Relaxed structures: SnS on WTeSe

In the stack, the two sheets are strained by up to about 3% to share a cell.

The stack (S24Se20Sn24Te20W20), relaxed in r2SCAN+rVV10:
108
Lattice="11.8731 0 0 0 17.2454 0 0 0 23.8078" pbc="T T F"
Te 3.962 0 6.996
Te 9.891 0 7.022
Te 0.978 1.726 7.005
Te 6.933 1.723 7.016
Te 3.961 3.448 7
Te 9.89 3.449 7.02
Te 0.988 5.174 7.011
Te 6.928 5.171 7.014
Te 3.959 6.896 7.001
Te 9.887 6.898 7.015
Te 0.991 8.623 7.008
Te 6.925 8.623 7.011
Te 3.96 10.348 7.003
Te 9.888 10.346 7.018
Te 0.985 12.07 7.007
Te 6.93 12.072 7.013
Te 3.962 13.796 7.001
Te 9.891 13.794 7.023
Te 0.976 15.519 7.001
Te 6.934 15.52 7.014
W 2.964 1.724 8.841
W 2.959 15.522 8.838
W 8.91 1.725 8.875
W 5.936 3.445 8.861
W 0.001 3.451 8.864
W 2.98 5.173 8.853
W 8.906 5.174 8.872
W -0.001 6.901 8.857
W 5.931 6.898 8.857
W 2.983 8.621 8.854
W 8.901 8.621 8.869
W 0.003 10.344 8.86
W 5.936 10.349 8.859
W 2.971 12.071 8.85
W 8.904 12.07 8.874
W 0.006 13.793 8.865
W 5.942 13.798 8.862
W 8.909 15.521 8.875
W 0.005 17.244 8.863
W 5.942 17.243 8.86
Se 3.948 13.81 10.445
Se 3.945 17.242 10.437
Se 9.905 -0.001 10.483
Se 0.992 1.727 10.47
Se 6.923 1.723 10.478
Se 3.951 3.434 10.459
Se 9.898 3.453 10.486
Se 0.998 5.181 10.457
Se 6.914 5.175 10.47
Se 3.96 6.893 10.476
Se 9.893 6.901 10.482
Se 1.004 8.62 10.453
Se 6.912 8.621 10.469
Se 9.893 10.341 10.481
Se 3.958 10.354 10.469
Se 0.997 12.063 10.467
Se 6.918 12.07 10.478
Se 9.9 13.791 10.481
Se 0.991 15.519 10.476
Se 6.925 15.521 10.483
Sn 0.309 0.368 13.835
Sn 8.214 0.371 13.841
Sn 8.236 4.675 13.843
Sn 4.268 8.987 13.836
Sn 8.246 8.996 13.85
Sn 0.297 13.32 13.844
Sn 8.229 13.308 13.837
Sn 4.278 0.368 13.898
Sn 0.294 4.66 13.865
Sn 4.272 4.702 13.852
Sn 0.286 8.993 13.882
Sn 4.274 13.277 13.876
S 2.294 2.136 14.241
S 10.198 2.116 14.245
S 2.271 6.442 14.235
S 6.262 6.45 14.241
S 6.251 10.742 14.236
S 2.286 10.751 14.234
S 2.304 15.062 14.236
S 10.195 15.077 14.248
S 6.247 2.153 14.256
S 10.208 6.437 14.264
S 10.202 10.783 14.272
S 6.241 15.059 14.251
S 0.307 4.277 16.417
S 4.266 4.284 16.4
S 8.23 4.283 16.395
S 0.309 8.589 16.427
S 4.266 8.587 16.39
S 8.229 8.586 16.397
S 0.313 12.909 16.392
S 4.27 12.896 16.431
S 8.221 12.905 16.388
S 0.313 17.207 16.386
S 4.269 17.22 16.446
S 8.219 17.209 16.389
Sn 2.291 2.526 16.793
Sn 6.246 2.531 16.802
Sn 10.201 2.527 16.798
Sn 2.289 6.834 16.791
Sn 6.248 6.837 16.793
Sn 10.203 6.83 16.812
Sn 2.288 11.146 16.79
Sn 6.248 11.146 16.793
Sn 10.203 11.162 16.81
Sn 2.289 15.455 16.792
Sn 6.247 15.454 16.803
Sn 10.202 15.46 16.798
